Relaxed crystal structures

Cu3MnTe2S2 (Cmm2), relaxed in r2SCAN:
{"group": "Cmm2", "cell": {"a": 7.793, "b": 8.172, "c": 5.597}, "sites": [["Cu", "2a", 0, 0, 0], ["Cu", "4c", 0.25, 0.25, 0.4546], ["Mn", "2a", 0, 0, 0.4834], ["Te", "4d", 0.2728, 0, 0.7405], ["S", "4e", 0, 0.2211, 0.251]]}

LiMn3S4 (I-42m), relaxed in r2SCAN:
{"group": "I-42m", "cell": {"a": 5.473, "c": 11.03}, "sites": [["Li", "2a", 0, 0, 0], ["Mn", "2b", 0, 0, 0.5], ["Mn", "4d", 0, 0.5, 0.25], ["S", "8i", 0.2546, 0.2546, 0.1267]]}

LiMgMn2S4 (I-4), relaxed in r2SCAN:
{"group": "I-4", "cell": {"a": 5.583, "c": 10.929}, "sites": [["Li", "2a", 0, 0, 0], ["Mn", "2b", 0, 0, 0.5], ["Mn", "2c", 0, 0.5, 0.25], ["Mg", "2d", 0, 0.5, 0.75], ["S", "8g", 0.2491, 0.263, 0.1242]]}

LiZnMn2S4 (I-4), relaxed in r2SCAN:
{"group": "I-4", "cell": {"a": 5.465, "c": 10.936}, "sites": [["Li", "2a", 0, 0, 0], ["Mn", "2b", 0, 0, 0.5], ["Mn", "2c", 0, 0.5, 0.25], ["Zn", "2d", 0, 0.5, 0.75], ["S", "8g", 0.2576, 0.2529, 0.1277]]}

LiMgMn2S4 (Pc), relaxed in r2SCAN:
{"group": "Pn", "cell": {"a": 7.933, "b": 6.705, "c": 6.425, "beta": 90.16}, "sites": [["Li", "2a", 0, 0.8384, 0], ["Mn", "2a", 0.4962, 0.832, 0.0024], ["Mn", "2a", 0.2484, 0.3297, 0.0031], ["Mg", "2a", 0.7453, 0.3401, 0.0006], ["S", "2a", -0.0082, 0.8374, 0.3811], ["S", "2a", 0.5021, 0.8187, 0.3692], ["S", "2a", 0.2418, 0.316, 0.3703], ["S", "2a", 0.7532, 0.3387, 0.3836]]}

LiZnMn2S4 (Pc), relaxed in r2SCAN:
{"group": "Pn", "cell": {"a": 7.739, "b": 6.653, "c": 6.374, "beta": 90.16}, "sites": [["Li", "2a", 0, 0.8374, 0], ["Mn", "2a", 0.4987, 0.8304, 0.0005], ["Mn", "2a", 0.2506, 0.3348, -0.0005], ["Zn", "2a", 0.7482, 0.338, 0.0002], ["S", "2a", 0.0027, 0.8344, 0.3825], ["S", "2a", 0.4964, 0.8175, 0.3705], ["S", "2a", 0.2444, 0.334, 0.3708], ["S", "2a", 0.7534, 0.3355, 0.3661]]}

LiMn2S3 (Cmc21), relaxed in r2SCAN:
{"group": "Cmc2_1", "cell": {"a": 11.379, "b": 6.718, "c": 6.49}, "sites": [["Li", "4a", 0, 0.1627, 0.5], ["Mn", "8b", 0.1663, 0.3354, -0.0066], ["S", "8b", 0.1727, 0.3396, 0.3615], ["S", "4a", 0, 0.1781, 0.8723]]}

LiMgMn2S4 (Pmn21), relaxed in r2SCAN:
{"group": "Pmn2_1", "cell": {"a": 7.629, "b": 6.805, "c": 6.501}, "sites": [["Li", "2a", 0, 0.8262, 0], ["Mg", "2a", 0, 0.1719, 0.4982], ["Mn", "4b", 0.2496, 0.3367, -0.0036], ["S", "2a", 0, 0.8296, 0.3755], ["S", "2a", 0, 0.1681, 0.8778], ["S", "4b", 0.2521, 0.3451, 0.3606]]}
